Relaxed structures: Fm-3m Pt(111) on Pnma Co2Si(001)

8 cells of Pt(111) on 3 of Co2Si(001), with [1-21] along [100]; the film is strained by −0.5% and −1.4% in the plane and +1.5% along its normal. The learned potential PET-MAD placed the film on the substrate, for up to three pairs of terminations. DFT then relaxed up to 6 Å on each side of the interface, with the rest of the substrate held and the rest of the film rigid, and the same atoms of each slab alone.

The strained slab of Fm-3m Pt(111) alone (Pt48), relaxed in r2SCAN+rVV10:
48
Lattice="0 4.7977 0 -10.9778 0 0 0 0 25.6" pbc="T T F"
Pt -10.049 2.114 7.098
Pt -7.304 2.114 7.098
Pt -4.56 2.114 7.098
Pt -1.815 2.114 7.098
Pt -8.676 4.513 7.098
Pt -5.932 4.513 7.098
Pt -3.188 4.513 7.098
Pt -0.443 4.513 7.098
Pt -10.053 0.522 9.395
Pt -7.309 0.522 9.395
Pt -4.564 0.522 9.395
Pt -1.82 0.521 9.395
Pt -8.681 2.921 9.395
Pt -5.936 2.921 9.395
Pt -3.192 2.92 9.395
Pt -0.447 2.92 9.395
Pt -8.683 1.326 11.667
Pt -5.939 1.326 11.667
Pt -3.195 1.325 11.667
Pt -0.45 1.326 11.667
Pt -10.056 3.725 11.667
Pt -7.311 3.725 11.667
Pt -4.566 3.724 11.667
Pt -1.822 3.724 11.667
Pt -10.056 2.127 13.94
Pt -7.311 2.127 13.94
Pt -4.567 2.127 13.94
Pt -1.822 2.127 13.94
Pt -8.683 4.526 13.94
Pt -5.939 4.526 13.94
Pt -3.195 4.526 13.94
Pt -0.45 4.526 13.94
Pt -10.055 0.529 16.222
Pt -7.311 0.529 16.222
Pt -4.566 0.529 16.222
Pt -1.822 0.529 16.222
Pt -8.683 2.928 16.222
Pt -5.938 2.928 16.222
Pt -3.194 2.928 16.222
Pt -0.449 2.928 16.222
Pt -8.683 1.325 18.543
Pt -5.938 1.325 18.543
Pt -3.194 1.325 18.543
Pt -0.449 1.325 18.543
Pt -10.055 3.724 18.543
Pt -7.31 3.724 18.543
Pt -4.566 3.724 18.543
Pt -1.821 3.724 18.543
